Relaxed structures: Al0.4375Ga0.5625P0.8125Sb0.1875/GaAs0.375P0.625 on GaAs0.375P0.625(001)

Each layer is strained to the substrate's lattice, and an alloy is one quasirandom cell.

Bulk Al0.4375Ga0.5625P0.8125Sb0.1875, strained in its (001) plane (7 Al, 9 Ga, 13 P and 3 Sb atoms), relaxed in r2SCAN+rVV10:
32
Lattice="7.8008 0 0 0 7.8008 0 0 0 11.2469" pbc="T T T"
Al 4.027 3.893 0.561
Al 7.662 3.908 0.584
Ga 3.929 0.023 0.702
Al 7.782 0.002 0.723
P 1.978 0.034 2.072
P 5.835 0.025 2.065
Sb 1.961 3.878 2.085
P 5.826 3.876 2.074
Ga 5.75 5.881 3.364
Al 5.837 1.916 3.485
Ga 2.106 5.991 3.511
Al 1.955 1.811 3.64
P 3.945 1.904 4.928
P 7.749 1.863 4.92
P 3.973 5.904 4.912
Sb 7.781 5.872 4.924
Ga 4.015 3.908 6.211
Al 7.635 3.724 6.327
Ga 3.932 0.004 6.364
Ga 7.782 0.095 6.486
P 1.976 0.031 7.781
P 5.826 0.025 7.771
Sb 1.962 3.897 7.755
P 5.803 3.882 7.771
Al 5.828 1.928 9.14
Ga 5.842 5.887 9.106
Ga 1.946 5.984 9.246
Ga 1.979 1.843 9.274
P 3.947 1.907 10.548
P 7.76 1.909 10.541
P 3.938 5.903 10.54
P 7.749 5.9 10.538

A superlattice of the two layers (12 Al, 11 As, 36 Ga, 32 P and 5 Sb atoms), relaxed in r2SCAN:
96
Lattice="7.8008 0 0 0 7.8008 0 0 0 33.4064" pbc="T T T"
Al 4.059 3.876 0.65
Ga 3.905 0.039 0.744
Al 7.636 3.951 0.664
Al 7.796 7.766 0.769
P 1.973 0.033 2.127
P 5.83 0.026 2.09
Sb 1.961 3.87 2.125
P 5.831 3.879 2.168
Ga 5.745 5.898 3.418
Al 5.844 1.902 3.532
Ga 2.116 5.982 3.549
Al 1.948 1.812 3.683
P 3.944 1.901 4.958
P 7.749 1.858 4.961
P 3.971 5.904 4.956
Sb 7.788 5.87 4.954
Ga 4.015 3.904 6.24
Ga 3.93 0.006 6.392
Al 7.632 3.724 6.355
Ga 7.785 0.089 6.513
P 1.977 0.029 7.8
P 5.827 0.023 7.789
Sb 1.959 3.895 7.777
P 5.803 3.881 7.793
Ga 5.841 5.888 9.12
Al 5.831 1.924 9.151
Ga 1.979 1.837 9.285
Ga 1.948 5.987 9.259
P 3.949 1.9 10.549
P 7.76 1.902 10.545
P 3.939 5.906 10.546
P 7.75 5.903 10.544
Al 4.018 3.889 11.791
Al 7.669 3.905 11.817
Ga 3.94 0.023 11.957
Al 7.775 0.001 11.976
P 1.978 0.036 13.303
P 5.838 0.018 13.335
Sb 1.961 3.875 13.317
P 5.825 3.866 13.277
Ga 5.75 5.834 14.591
Al 5.84 1.947 14.715
Ga 2.103 5.993 14.73
Al 1.959 1.808 14.866
P 3.946 1.924 16.147
P 7.757 1.914 16.136
P 3.969 5.871 16.121
Sb 7.782 5.866 16.138
Ga 3.95 3.904 17.47
Ga 3.991 7.79 17.513
Ga 7.714 0.123 17.633
Ga 7.764 3.759 17.579
As 1.975 0.01 18.911
As 1.979 3.878 18.915
P 5.834 3.881 18.917
P 5.825 0.017 18.988
Ga 5.814 1.967 20.302
Ga 1.911 5.847 20.335
Ga 5.889 5.834 20.284
Ga 1.99 1.942 20.353
As 7.792 1.954 21.712
As 3.911 5.845 21.714
P 7.79 5.846 21.69
As 3.915 1.955 21.788
Ga 7.798 3.954 23.097
Ga 7.794 7.747 23.091
Ga 3.903 3.921 23.179
Ga 3.907 7.781 23.172
P 1.928 3.923 24.469
P 5.873 3.923 24.469
P 1.929 7.782 24.468
P 5.873 7.781 24.469
Ga 1.897 1.956 25.784
Ga 5.9 1.953 25.772
Ga 1.943 5.849 25.837
Ga 5.859 5.852 25.825
As 3.906 1.958 27.165
P 7.791 1.958 27.164
P 3.91 5.85 27.163
P 7.794 5.849 27.165
Ga 7.758 3.91 28.507
Ga 3.928 7.753 28.539
Ga 7.773 7.799 28.483
Ga 3.945 3.957 28.559
As 1.93 3.929 29.925
P 5.871 3.923 29.918
As 1.928 7.785 29.928
P 5.872 7.783 29.855
Ga 5.872 1.917 31.187
Ga 1.93 1.962 31.32
Ga 5.897 5.892 31.261
Ga 1.887 5.853 31.394
As 3.946 1.934 32.644
As 7.754 1.932 32.721
As 3.936 5.879 32.71
P 7.746 5.884 32.735
